Relaxed crystal structures

AgZn2(AsO4)2 (P-1), relaxed in r2SCAN:
{"group": "P-1", "cell": {"a": 5.235, "b": 5.439, "c": 6.668, "alpha": 71.1, "beta": 85.9, "gamma": 66.56}, "sites": [["Ag", "1a", 0, 0, 0], ["Zn", "2i", 0.2812, 0.2369, 0.3157], ["As", "2i", 0.3547, 0.3715, 0.7699], ["O", "2i", 0.8854, 0.3065, 0.3516], ["O", "2i", 0.34, 0.6044, 0.1848], ["O", "2i", 0.245, 0.2233, 0.0083], ["O", "2i", 0.4104, 0.1537, 0.6232]]}

BiZnAsO6 (P-31c), relaxed in r2SCAN:
{"group": "P-31c", "cell": {"a": 5.051, "c": 8.923}, "sites": [["Bi", "2b", 0, 0, 0], ["Zn", "2c", "1/3", "2/3", 0.25], ["As", "2d", "2/3", "1/3", 0.25], ["O", "12i", 0.3698, 0.0292, 0.1336]]}

TlAg2Zn2(AsO4)3 (C2/c), relaxed in r2SCAN:
{"group": "C2/c", "cell": {"a": 12.311, "b": 13.129, "c": 6.806, "beta": 113.81}, "sites": [["Ag", "4b", 0, 0.5, 0], ["Ag", "4e", 0, 0.9826, 0.25], ["Tl", "4e", 0, 0.2671, 0.25], ["Zn", "8f", 0.2797, 0.6554, 0.3736], ["As", "4e", 0, 0.7109, 0.25], ["As", "8f", 0.2313, 0.8898, 0.1266], ["O", "8f", 0.4561, 0.7119, 0.5283], ["O", "8f", 0.1054, 0.6319, 0.2399], ["O", "8f", 0.3348, 0.6689, 0.1176], ["O", "8f", 0.1223, 0.403, 0.3205], ["O", "8f", 0.2185, 0.8188, 0.3216], ["O", "8f", 0.3369, 0.5043, 0.3994]]}

TlZnO(AsO4) (Pnnm), relaxed in r2SCAN:
{"group": "Pnnm", "cell": {"a": 8.592, "b": 8.573, "c": 6.507}, "sites": [["Tl", "4e", 0, 0, 0.2373], ["Zn", "4g", 0.1304, 0.3636, 0], ["As", "4g", 0.2522, 0.243, 0.5], ["O", "4g", 0.0715, 0.154, 0.5], ["O", "4g", 0.0899, 0.147, 0], ["O", "4g", 0.3821, 0.0937, 0.5], ["O", "8h", 0.2623, 0.3513, 0.2829]]}

TlAg2Zn2(AsO4)3 (I41/acd), relaxed in r2SCAN:
{"group": "I4_1/acd", "origin": 2, "cell": {"a": 12.537, "c": 12.281}, "sites": [["Tl", "8b", 0, 0.25, 0.125], ["Ag", "16e", 0.1353, 0, 0.25], ["Zn", "16c", 0, 0, 0], ["As", "8a", 0, 0.25, 0.375], ["As", "16e", 0.3812, 0, 0.25], ["O", "32g", 0.9654, 0.0545, 0.154], ["O", "32g", 0.0461, 0.1584, 0.9665], ["O", "32g", 0.1535, 0.9469, 0.0525]]}

AgPbZn2(AsO4)3 (C2/c), relaxed in r2SCAN:
{"group": "C2/c", "cell": {"a": 12.365, "b": 13.156, "c": 6.774, "beta": 114.25}, "sites": [["Ag", "4b", 0, 0.5, 0], ["Pb", "4e", 0, 0.2584, 0.25], ["Zn", "8f", 0.2809, 0.6502, 0.3824], ["As", "4e", 0, 0.7081, 0.25], ["As", "8f", 0.2329, 0.889, 0.1355], ["O", "8f", 0.4563, 0.7151, 0.5256], ["O", "8f", 0.1039, 0.629, 0.2382], ["O", "8f", 0.3372, 0.6684, 0.1146], ["O", "8f", 0.1183, 0.3909, 0.3161], ["O", "8f", 0.2193, 0.8126, 0.3232], ["O", "8f", 0.316, 0.5051, 0.3625]]}

Ag3PbZn4In(AsO4)6 (C2), relaxed in r2SCAN:
{"group": "C2", "cell": {"a": 12.176, "b": 13.138, "c": 6.773, "beta": 113.65}, "sites": [["Ag", "4c", 0.0017, 0.5, 0.7519], ["Ag", "2a", 0, 0.9921, 0], ["In", "2a", 0, 0.269, 0], ["Pb", "2b", 0, 0.7403, 0.5], ["Zn", "4c", 0.287, 0.6539, 0.1327], ["Zn", "4c", 0.7199, 0.35, 0.3708], ["As", "2a", 0, 0.7075, 0], ["As", "2b", 0, 0.2949, 0.5], ["As", "4c", 0.2309, 0.8918, 0.8818], ["As", "4c", 0.772, 0.115, 0.6254], ["O", "4c", 0.4589, 0.7229, 0.2723], ["O", "4c", 0.5418, 0.2861, 0.2219], ["O", "4c", 0.1076, 0.6294, 0.9936], ["O", "4c", 0.8931, 0.3764, 0.5014], ["O", "4c", 0.3405, 0.6743, 0.8686], ["O", "4c", 0.6618, 0.3345, 0.6309], ["O", "4c", 0.1217, 0.3979, 0.0735], ["O", "4c", 0.8794, 0.6081, 0.4303], ["O", "4c", 0.2152, 0.8161, 0.0689], ["O", "4c", 0.7832, 0.1859, 0.4281], ["O", "4c", 0.3313, 0.5056, 0.1244], ["O", "4c", 0.6687, 0.4983, 0.3478]]}

Ag5Pb3Zn8In(AsO4)12 (C2), relaxed in r2SCAN:
{"group": "C2", "cell": {"a": 12.249, "b": 13.159, "c": 13.545, "beta": 113.92}, "sites": [["Ag", "4c", 0.0034, 0.5, 0.3749], ["Ag", "4c", -0.0016, 0.4987, 0.8759], ["Ag", "2a", 0, 0.9901, 0], ["In", "2a", 0, 0.2671, 0], ["Pb", "2b", 0, 0.2599, 0.5], ["Pb", "4c", -0.0014, 0.7401, 0.249], ["Zn", "4c", 0.2859, 0.653, 0.0657], ["Zn", "4c", 0.2827, 0.6493, 0.5671], ["Zn", "4c", 0.7214, 0.3483, 0.1862], ["Zn", "4c", 0.7166, 0.3517, 0.682], ["As", "2a", 0, 0.7073, 0], ["As", "2b", 0, 0.7068, 0.5], ["As", "4c", 0.001, 0.2931, 0.2501], ["As", "4c", 0.2308, 0.8888, 0.4417], ["As", "4c", 0.2321, 0.8911, 0.9413], ["As", "4c", 0.7686, 0.1119, 0.3071], ["As", "4c", 0.7716, 0.1131, 0.8132], ["O", "4c", 0.4583, 0.7219, 0.1361], ["O", "4c", 0.4573, 0.7158, 0.6378], ["O", "4c", 0.5415, 0.2862, 0.1107], ["O", "4c", 0.5438, 0.2832, 0.6123], ["O", "4c", 0.1051, 0.6278, 0.4945], ["O", "4c", 0.1067, 0.6292, 0.9964], ["O", "4c", 0.8962, 0.3726, 0.2571], ["O", "4c", 0.8922, 0.3741, 0.7487], ["O", "4c", 0.3362, 0.6697, 0.4318], ["O", "4c", 0.3416, 0.6722, 0.9351], ["O", "4c", 0.6616, 0.333, 0.3158], ["O", "4c", 0.663, 0.3318, 0.8169], ["O", "4c", 0.1209, 0.3962, 0.0361], ["O", "4c", 0.1194, 0.3918, 0.534], ["O", "4c", 0.8788, 0.607, 0.2141], ["O", "4c", 0.8819, 0.6087, 0.7181], ["O", "4c", 0.2173, 0.8157, 0.0356], ["O", "4c", 0.2163, 0.8121, 0.5349], ["O", "4c", 0.7813, 0.1882, 0.2127], ["O", "4c", 0.7835, 0.1837, 0.7149], ["O", "4c", 0.3292, 0.5048, 0.0613], ["O", "4c", 0.3201, 0.5046, 0.5588], ["O", "4c", 0.6705, 0.496, 0.1733], ["O", "4c", 0.6797, 0.4965, 0.6926]]}

Ag4PbHgZn4(AsO4)6 (C2), relaxed in r2SCAN:
{"group": "C2", "cell": {"a": 12.395, "b": 13.115, "c": 6.792, "beta": 113.89}, "sites": [["Ag", "4c", 0.0027, 0.5, 0.7572], ["Ag", "2a", 0, 0.0104, 0], ["Ag", "2b", 0, 0.0351, 0.5], ["Hg", "2a", 0, 0.277, 0], ["Pb", "2b", 0, 0.7424, 0.5], ["Zn", "4c", 0.2801, 0.6643, 0.1202], ["Zn", "4c", 0.7235, 0.353, 0.3784], ["As", "2a", 0, 0.7167, 0], ["As", "2b", 0, 0.293, 0.5], ["As", "4c", 0.2267, 0.9007, 0.8775], ["As", "4c", 0.7635, 0.1189, 0.6171], ["O", "4c", 0.4538, 0.7158, 0.2795], ["O", "4c", 0.5439, 0.2942, 0.2234], ["O", "4c", 0.104, 0.6395, 0.9819], ["O", "4c", 0.8965, 0.3743, 0.5111], ["O", "4c", 0.3243, 0.6768, 0.8592], ["O", "4c", 0.6588, 0.3399, 0.6306], ["O", "4c", 0.1314, 0.4179, 0.0799], ["O", "4c", 0.886, 0.6069, 0.4504], ["O", "4c", 0.2152, 0.8275, 0.0712], ["O", "4c", 0.7764, 0.1905, 0.4223], ["O", "4c", 0.3461, 0.5132, 0.1508], ["O", "4c", 0.672, 0.5035, 0.3615]]}
